Relaxed structures: amorphous Ge23As18Se41Te18

A learned potential made each cell by melting and quenching, and DFT then relaxed it at 0 K.

A cell of the glass, with its volume free (18 As, 23 Ge, 41 Se and 18 Te atoms), relaxed in r2SCAN+rVV10:
100
Lattice="14.5358 0 0 0 14.5358 0 0 0 14.5358" pbc="T T T"
Ge 0.254 2.312 0.019
Se 3.833 11.743 0.395
Ge 5.822 13.038 0.458
Ge 13.446 13.037 0.525
As 8.597 6.174 0.728
Te 3.472 7.955 0.74
As 6.917 9.88 0.788
Ge 5.513 2.328 1.013
Se 12.121 8.069 1.356
Te 11.334 3.65 1.52
Se 14.49 11.138 1.507
Ge 11.272 1.053 1.827
Se 7.599 3.115 1.885
Se 10.5 11.452 1.969
Te 1.36 3.954 2.082
Se 13.388 0.119 2.315
Se 14.083 7.137 2.276
Ge 12.48 10.219 2.342
Se 7.177 6.949 2.492
Se 6.753 12.977 2.658
Se 4.374 1.319 2.852
Ge 6.713 4.749 3.34
Se 9.614 0.432 3.417
As 4.702 9.693 3.547
Se 4.373 5.112 3.562
Se 2.299 9.596 3.833
As 3.18 3.052 3.938
Ge 12.132 4.075 3.934
Se 14.404 3.429 4.163
As 5.085 12.101 4.164
Ge 13.174 7.562 4.439
Se 12.672 9.846 4.711
Se 11.315 6.181 4.798
Se 8.397 9.969 5.003
Se 7.806 4.32 5.396
Ge 10.725 0.707 5.459
As 7.532 7.856 5.748
Ge 5.347 8.945 5.829
As 6.988 11.866 5.783
Se 11.399 2.956 5.888
Se 12.318 13.574 6.016
Se 0.38 6.947 6.073
Ge 2.034 8.859 6.062
As 5.733 4.432 6.595
Se 3.778 7.477 6.809
Se 2.452 0.392 6.949
Se 9.213 0.42 7.249
As 0.757 2.118 7.182
Se 1.339 10.728 7.276
Se 5.619 10.764 7.361
Se 5.981 2.191 7.488
Se 2.429 3.882 7.52
Ge 10.891 13.392 7.967
Te 9.718 11.042 8.12
Ge 3.734 1.984 8.202
Se 7.672 7.74 8.208
Se 12.405 8.928 8.217
Ge 14.054 7.264 8.432
Ge 6.945 5.462 8.481
Te 8.968 3.955 8.984
Se 13.574 4.997 8.987
Te 6.05 13.542 9.032
Te 14.494 13.674 9.068
As 12.244 1.858 9.237
As 0.193 1.691 9.58
Se 1.542 7.609 9.57
Ge 1.677 10.02 9.57
As 12.062 14.047 10.07
Te 4.918 5.418 10.252
Se 3.888 10.244 10.315
Se 3.435 1.531 10.489
Ge 11.67 8.703 10.532
Ge 7.437 2.534 10.61
Se 10.389 6.665 10.598
Te 8.033 14.495 10.699
Te 9.983 10.659 10.804
As 14.268 11.012 10.822
Ge 12.201 5.146 10.947
Ge 4.571 12.568 11.211
Se 11.744 2.843 11.402
Ge 5.108 2.954 11.606
Se 6.662 11.201 11.761
Te 6.54 7.125 11.945
Se 13.528 9.006 11.992
Te 1.322 3.74 12.502
Se 1.222 11.751 12.539
Te 2.224 7.572 12.795
Te 8.555 3.306 12.925
Se 12.793 6.128 13.037
As 0.12 13.835 13.032
Ge 6.951 5.198 13.689
As 0.527 5.81 13.804
Se 6.024 0.645 13.93
Te 8.615 8.449 13.899
As 4.861 9.706 13.91
As 7.608 11.798 13.864
Te 10.215 0.119 14.186
Te 2.12 0.36 14.3
As 11.225 12.258 14.337
Te 4.502 4.446 14.44

A cell of the glass, with its volume free (18 As, 23 Ge, 41 Se and 18 Te atoms), relaxed in r2SCAN+rVV10:
100
Lattice="14.6105 0 0 0 14.6105 0 0 0 14.6105" pbc="T T T"
Ge 11.912 5.442 0.298
Te 6.136 7.884 0.39
Ge 6.251 13.575 0.367
Se 7.151 4.58 0.73
Ge 10.562 1.388 0.931
Se 3.522 4.665 0.992
Se 0.303 3.133 1.091
Se 7.467 11.649 1.085
Ge 5.466 10.314 1.194
As 3.971 13.449 1.203
Se 14.128 10.137 1.255
Se 6.745 1.004 1.539
Se 13.688 6.384 1.529
Se 0.848 13.324 1.569
As 12.512 8.468 1.915
Ge 13.309 14.231 1.905
Te 10.969 3.718 2.292
As 11.734 12.431 2.297
Se 8.536 8.701 2.356
Ge 2.063 3.695 2.67
Ge 8.443 4.546 2.694
Te 9.844 14.241 2.75
Se 3.143 1.57 3.237
Se 4.527 10.284 3.347
Ge 1.383 0.03 3.547
Ge 8.34 6.817 3.637
As 0.112 10.562 3.571
Se 13.824 1.034 3.772
Se 2.272 7.178 3.865
As 13.46 8.474 4.217
Te 7.125 3.198 4.503
As 12.872 12.104 4.488
Se 6.492 13.782 4.62
Se 6.188 6.711 4.722
Ge 2.195 4.873 4.91
Ge 5.794 9.058 4.936
Te 10.55 6.506 5.027
Te 11.489 9.959 5.096
Se 14.352 4.558 5.17
Se 2.092 13.111 5.165
Ge 4.147 14.481 5.695
Te 8.015 10.235 5.765
Ge 2.459 8.025 6.021
As 9.122 2.578 6.077
Te 9.984 13.348 6.422
As 7.3 12.813 6.565
Se 4.244 9.454 6.685
As 10.158 4.724 6.949
Se 0.529 9.169 6.879
Se 5.236 2.325 7.361
Ge 14.274 3.933 7.412
Se 2.521 6.218 7.621
Se 4.477 13.008 7.718
Se 12.581 2.294 7.779
Se 8.264 5.867 7.879
Ge 7.531 2.428 8.027
Se 1.475 2.638 8.333
Te 14.276 13.172 8.344
As 8.005 9.317 8.379
Ge 0.637 7.394 8.479
Te 10.377 8.276 8.641
Ge 5.26 0.345 8.762
Se 13.527 5.792 8.807
Ge 10.266 12.275 8.792
Ge 14.327 1.117 8.909
Te 12.093 10.447 9.064
Se 7.579 0.422 9.344
Se 8.193 11.349 9.582
As 7.822 4.271 9.655
Se 9.987 3.362 10.092
Se 0.908 8.712 10.413
Se 10.744 13.948 10.419
Se 3.649 0.476 10.475
Ge 13.055 13.419 10.699
As 2.195 5.363 10.76
Te 4.651 6.165 10.939
As 11.017 5.369 11.085
Se 14.016 0.922 11.274
Se 7.913 7.217 11.566
Se 5.737 9.855 11.856
As 0.857 6.982 12.117
Te 1.91 3.251 12.233
Ge 4.891 0.74 12.446
Se 5.931 2.884 12.507
Te 12.034 8.334 12.571
Se 6.555 13.676 12.641
Se 13.462 12.091 12.708
Te 12.621 4.129 12.78
As 9.23 5.584 12.783
Ge 4.528 7.934 12.789
As 7.663 9.09 13.039
Te 11.251 10.967 13.099
Se 9.427 1.806 13.505
Se 2.315 8.128 13.629
Te 2.94 0.522 14.118
As 1.479 4.747 14.343
As 10.347 7.258 14.267
Ge 7.322 2.428 14.36
Te 3.44 11.25 14.514
Se 12.617 0.813 14.57

A cell of the glass, with its volume free (18 As, 23 Ge, 41 Se and 18 Te atoms), relaxed in r2SCAN+rVV10:
100
Lattice="14.5427 0 0 0 14.5427 0 0 0 14.5427" pbc="T T T"
Te 5.769 0.93 0.135
As 10.37 7.231 0.145
Ge 4.046 13.526 0.158
Ge 0.941 12.148 0.321
As 7.874 7.138 0.571
Se 13.54 8.837 0.628
Se 1.86 14.297 0.883
Se 10.394 10.992 1.009
As 10.628 14.302 1.005
Se 1.815 6.336 1.084
Se 10.759 2.213 1.217
Se 5.158 5.787 1.293
Se 4.492 11.643 1.513
As 8.039 10.77 1.671
Se 10.624 5.489 1.794
As 8.238 5.045 1.851
Se 2.662 2.921 2.306
As 0.856 4.493 2.318
Te 8.265 14.241 2.274
Se 0.646 11.376 2.552
Te 7.98 8.429 2.85
Se 12.222 14.053 2.795
Ge 1.976 9.173 3.039
Ge 4.441 4.305 3.052
Ge 2.766 12.652 3.185
Ge 11.334 1.625 3.455
Te 6.478 2.85 3.821
Se 14.37 8.062 3.876
Te 8.518 12.066 3.885
Te 5.033 0.493 4.284
Se 12.909 3.189 4.273
Se 0.672 14.269 4.591
Te 3.505 6.153 4.717
As 1.065 5.301 4.757
Se 9.484 1.4 4.982
Se 2.497 10.71 5.046
Te 9.385 5.471 5.106
Ge 4.967 11.145 5.212
Se 12.373 11.754 5.219
Ge 14.342 1.75 5.51
Se 1.697 3.128 5.826
As 14.274 8.28 6.261
Ge 14.02 13.103 6.318
As 6.28 14.349 6.54
Se 10.228 9.064 6.645
Ge 12.447 9.901 6.69
Se 5.601 9.167 6.768
As 10.238 2.58 6.982
Se 13.056 6.352 6.96
Ge 10.667 6.759 6.978
Ge 2.924 8.585 6.992
As 8.354 4.191 7.158
Se 13.144 0.643 7.254
Se 4.56 12.664 7.356
Se 5.535 1.794 7.636
Ge 0.373 11.8 8.31
Se 4.766 5.067 8.404
Ge 5.819 10.784 8.512
Te 9.485 0.621 8.623
Se 2.314 10.418 8.658
As 9.658 5.455 8.9
Se 12.941 10.596 8.899
Se 8.05 11.489 8.897
Te 1.402 3.166 9.061
As 13.355 3.278 9.113
Te 3.172 6.921 9.157
Ge 7.152 1.479 9.358
Se 7.902 7.01 9.521
Ge 6.309 5.332 10.208
Te 0.616 13.487 10.321
Se 13.128 5.336 10.378
Se 12.605 13.977 10.381
Se 5.977 14.351 10.637
Se 7.664 3.409 10.696
Te 5.037 9.533 10.688
Ge 12.996 1.713 11.024
Ge 7.443 12.52 10.981
Se 3.854 2.376 11.376
As 1.745 3.521 11.636
As 0.764 10.085 11.723
Te 1.027 7.501 11.909
Se 11.483 9.754 11.935
Se 11.044 2.549 12.119
Se 5.16 6.079 12.186
Ge 11.912 4.76 12.332
Te 3.476 12.696 12.261
Te 9.474 13.345 12.324
Se 10.046 6.184 12.504
As 6.198 11.038 12.517
Te 0.393 1.508 12.715
Se 8.113 9.486 12.719
Ge 13.395 10.21 13.212
Ge 9.893 10.931 13.226
As 2.4 10.643 13.5
As 3.932 2.571 13.777
Ge 5.594 4.423 13.889
Se 13.332 12.482 13.94
Te 8.001 3.504 14.236
Se 13.352 4.819 14.236
Ge 14.524 6.894 14.199

A cell of the glass, with its volume free (18 As, 23 Ge, 41 Se and 18 Te atoms), relaxed in r2SCAN+rVV10:
100
Lattice="14.4675 0 0 0 14.4675 0 0 0 14.4675" pbc="T T T"
Se 10.197 2.319 0.148
Se 5.787 10.634 0.301
Te 3.848 13.946 0.344
Te 14.247 6.2 0.373
Ge 9.2 11.95 0.49
As 0.848 14.179 0.457
Se 4.479 7.033 0.592
Te 11.641 9.155 0.982
Se 2.169 10.417 1.23
Ge 5.87 8.663 1.604
Te 12.837 0.329 1.702
As 4.166 11.654 1.746
Ge 3.901 2.273 1.839
Se 6.971 2.541 1.788
Te 1.118 2.951 1.823
Se 8.202 8.281 1.883
Ge 0.949 12.313 2.041
Ge 7.475 0.232 2.098
As 8.257 5.871 2.089
Se 10.652 5.902 2.211
As 13.092 11.777 2.742
Se 13.494 9.327 2.796
Ge 3.77 6.855 2.856
As 9.68 11.647 2.96
Se 1.458 7.081 3.247
Te 9.639 14.193 3.446
As 13.915 1.812 3.543
As 10.983 3.933 3.603
Se 5.661 14.315 3.595
Te 4.351 4.427 3.777
Ge 1.703 4.713 3.822
Se 4.932 8.716 3.792
Se 2.346 13.231 3.756
Se 7.617 10.909 4.029
Se 8.829 3.509 4.618
Ge 0.595 14.437 4.791
Ge 6.705 12.822 5.136
Se 12.13 5.168 5.339
Te 13.291 12.53 5.259
Se 11.819 8.772 5.687
Se 8.333 7.266 5.846
Se 11.515 1.383 5.942
Te 1.194 4.294 6.331
As 2.999 2.529 6.382
Ge 8.462 4.985 6.472
Se 4.967 12.02 6.548
Te 1.552 9.352 6.608
Se 8.014 13.973 6.749
Se 1.622 0.599 6.838
Ge 11.689 3.512 6.997
Se 6.239 4.276 7.008
Ge 9.945 8.478 7.189
Ge 13.474 8.831 7.36
Se 8.986 10.602 7.665
As 12.851 0.604 7.804
Se 4.961 8.226 8.232
Ge 6.172 13.326 8.168
Se 9.865 4.346 8.263
Ge 2.656 7.27 8.295
Se 13.579 6.699 8.406
As 7.017 2.526 8.491
Te 4.864 1.036 8.782
Se 13.125 2.86 8.755
Se 13.212 10.643 8.876
Se 10.84 14.313 8.879
Ge 1.117 10.578 8.964
Se 10.389 7.839 9.378
Se 2.053 12.666 9.439
As 8.577 9.674 9.857
Ge 5.503 6.976 10.244
Ge 4.468 10.246 10.329
Te 3.997 4.852 10.379
Se 7.645 5.93 10.398
Te 6.664 11.98 10.358
Ge 6.435 3.854 10.521
Se 1.811 8.764 10.504
Ge 14.312 7.268 10.595
As 12.047 13.523 10.769
Se 9.059 1.861 10.997
Se 0.606 5.116 11.239
As 10.327 10.678 11.366
Ge 2.798 12.128 11.77
Se 12.606 8.267 11.875
Se 5.401 8.612 11.932
As 9.913 13.096 11.947
Te 13.024 1.149 12.048
Se 11.385 4.968 12.064
As 4.223 14.202 12.18
Te 2.584 1.798 12.329
As 6.985 2.144 12.262
Ge 10.885 2.631 12.357
Te 0.356 12.627 12.841
As 13.547 4.496 12.993
Te 8.986 9.749 13.437
Te 4.095 3.531 13.883
As 13.772 8.679 13.965
Se 11.179 12.847 13.99
Ge 8.04 3.209 14.206
Se 7.904 5.562 14.171
Se 7.536 13.627 14.447

A cell of the glass, with its volume free (18 As, 23 Ge, 41 Se and 18 Te atoms), relaxed in r2SCAN+rVV10:
100
Lattice="14.4688 0 0 0 14.4688 0 0 0 14.4688" pbc="T T T"
Se 3.885 10.794 0.184
Ge 10.168 11.525 0.245
Te 0.859 13.667 0.177
As 12.447 8.208 0.25
Se 10.331 9.181 0.846
Te 7.892 0.04 1.231
Ge 7.257 6.222 1.27
Ge 13.953 5.172 1.378
Ge 5.213 2.761 1.452
Se 11.797 6.227 1.463
Se 8.872 4.138 1.592
Se 13.411 2.957 2.004
Te 7.127 10.609 2.022
As 10.38 13.136 2.142
Se 5.167 5.234 2.348
Se 2.971 2.074 2.353
Se 1.257 6.08 2.644
Se 12.643 12.018 2.693
Se 4.728 13.024 2.749
Ge 8.515 1.954 2.798
Se 1.568 10.572 2.998
Te 5.339 9.076 3.422
Ge 8.859 11.805 3.602
Ge 3.39 0.248 3.776
Ge 3.747 11.12 3.802
Se 10.602 1.506 3.972
As 14.357 2.73 4.164
As 1.628 4.53 4.429
Ge 6.403 4.921 4.413
Se 6.942 2.569 4.504
Te 8.057 6.957 4.47
Se 13.405 8.607 4.504
Ge 12.215 10.676 4.543
Se 1.257 13.997 4.566
Se 9.955 10.057 4.837
Se 7.69 13.247 5.121
Te 10.276 5.404 5.236
As 0.935 9.78 5.186
Se 2.564 7.904 5.332
As 12.739 3.744 5.768
Se 4.394 0.768 5.888
Se 3.688 11.519 6.163
Ge 10.391 1.01 6.318
Se 4.851 5.018 6.25
Se 13.08 12.096 6.311
Te 0.097 5.528 6.393
Ge 2.173 0.357 6.591
As 9.501 13.192 6.675
As 8.422 4.478 6.851
Ge 3.683 9.271 6.938
Te 12.892 1.354 6.991
Se 5.959 8.751 7.327
Se 1.508 2.429 7.618
Ge 5.867 6.436 7.882
Ge 9.304 2.492 7.976
Se 10.364 9.907 8.196
Ge 12.234 11.362 8.398
Se 6.315 12.26 8.492
Te 1.661 13.23 8.535
Se 7.236 1.445 8.563
Se 8.095 6.033 8.641
Te 12.141 6.923 8.815
As 8.197 13.701 8.753
Se 2.46 9.254 8.96
Se 11.527 13.382 9.496
Ge 1.645 1.123 9.638
Se 4.31 6.081 9.644
Se 10.723 2.782 9.88
Se 13.79 10.471 9.944
Te 13.651 4.893 9.951
As 4.327 8.403 10.274
Te 3.868 2.099 10.465
As 7.781 9.201 10.482
Ge 13.835 7.948 10.623
As 10.195 9.64 10.607
As 6.513 11.353 10.73
Ge 10.306 12.075 11.116
Te 14.177 1.472 11.35
As 9.589 1.336 11.493
Se 2.72 11.89 11.474
As 8.105 13.056 11.589
Ge 14.365 12.138 12.028
Te 7.528 2.854 12.219
Se 2.988 7.809 12.2
Se 11.846 7.463 12.35
As 12.545 5.088 12.4
Ge 2.448 9.978 12.931
Ge 3.382 1.797 12.964
Te 7.359 8.644 12.996
Te 6.462 5.952 13.126
Se 11.673 12.463 13.087
Te 0.457 5.332 13.459
Se 0.18 10.121 13.489
As 0.971 1.638 13.646
Te 11.012 2.042 13.571
As 9.286 4.136 13.629
Se 7.956 11.726 13.673
Ge 3.146 12.841 13.708
Se 4.807 0.023 13.763
Se 4.042 3.817 13.959

A cell of the glass, with its volume free (18 As, 23 Ge, 41 Se and 18 Te atoms), relaxed in r2SCAN+rVV10:
100
Lattice="14.5488 0 0 0 14.5488 0 0 0 14.5488" pbc="T T T"
Ge 10.732 9.793 0.118
Se 4.118 2.781 0.193
As 3.7 6.556 0.26
Se 2.959 8.857 0.343
Se 10.513 13.823 0.281
Te 1.547 12.598 0.596
Ge 11.052 3.335 0.742
Se 12.231 7.908 0.742
Se 8.922 4.42 0.94
Ge 5.116 0.807 1.002
As 14.12 9.192 1.33
Se 1.893 5.521 1.486
Se 7.404 1.102 1.597
Te 5.603 6.326 2.009
Ge 2.83 3.416 2.149
Se 5.615 10.409 2.323
As 7.561 13.342 2.291
Ge 11.319 14.451 2.398
Te 0.628 2.183 2.635
Ge 3.537 9.256 2.611
Se 10.574 10.637 2.572
Se 8.312 7.843 2.673
Se 3.923 14.368 2.781
Se 11.459 2.189 2.871
Ge 9.808 5.767 2.875
Ge 12.972 10.711 3.039
Te 13.561 13.293 3.148
As 3.866 7.16 3.847
Se 1.966 10.647 3.78
Se 4.353 3.553 3.985
Se 0.123 7.011 4.126
As 9.909 8.757 4.134
Te 9.476 13.336 4.113
Ge 5.894 13.835 4.053
Ge 6.073 10.277 4.632
Te 12.436 4.394 5.027
Te 8.198 5.08 4.978
Ge 0.76 9.083 5.12
Se 6.542 1.292 5.262
As 12.595 6.994 5.418
Se 13.182 10.127 5.39
Se 5.188 8.228 5.512
Se 5.179 12.266 5.661
Te 8.402 10.121 5.759
Se 2.342 0.498 5.929
Ge 3.122 2.75 5.876
Ge 8.608 0.438 6.022
Ge 10.129 4.058 6.248
As 0.012 1.066 6.277
Se 10.577 1.694 6.399
Se 11.878 13.033 6.413
Te 1.308 4.404 6.717
As 14.278 13.161 6.711
Se 1.658 8.66 7.307
Se 4.732 3.062 7.606
Se 8.413 13.183 7.625
Se 13.429 6.627 7.669
Te 2.759 10.885 7.819
Se 10.504 9.379 8.26
Se 10.035 4.921 8.474
Se 5.138 10.111 8.547
Se 14.322 1.535 8.638
Ge 3.123 4.505 8.6
Se 7.657 2.257 8.689
As 11.544 13.607 8.745
Se 4.024 6.67 8.966
Ge 12.533 8.359 9.019
As 14.025 13.725 9.148
Se 13.806 10.369 9.285
Ge 7.618 0.008 9.416
Ge 11.553 11.219 9.449
As 9.875 2.804 9.643
Se 5.233 13.924 9.713
Te 7.883 7.835 10.285
Ge 5.302 11.526 10.462
Se 2.285 3.551 10.604
As 13.848 5.527 10.662
Te 6.572 4.315 11.097
Se 12.147 7.217 11.071
As 4.081 7.103 11.299
Te 9.286 14.534 11.383
Se 7.42 11.68 11.468
Se 2.226 0.14 11.713
Ge 4.503 1.048 11.687
As 9.137 4.035 11.694
Se 3.451 10.956 11.834
Te 12.677 3.457 11.861
Ge 8.675 9.654 11.958
Te 11.021 10.923 11.996
As 6.423 6.669 12.15
As 2.916 5.12 12.319
Te 0.743 6.657 12.498
As 8.574 1.979 12.971
Ge 3.061 12.958 13.06
Se 5.297 13.831 13.631
As 10.917 1.409 13.697
Te 14.097 11.065 13.962
Se 8.508 8.834 14.179
Ge 13.191 4.497 14.348
Te 14.478 2.174 14.503
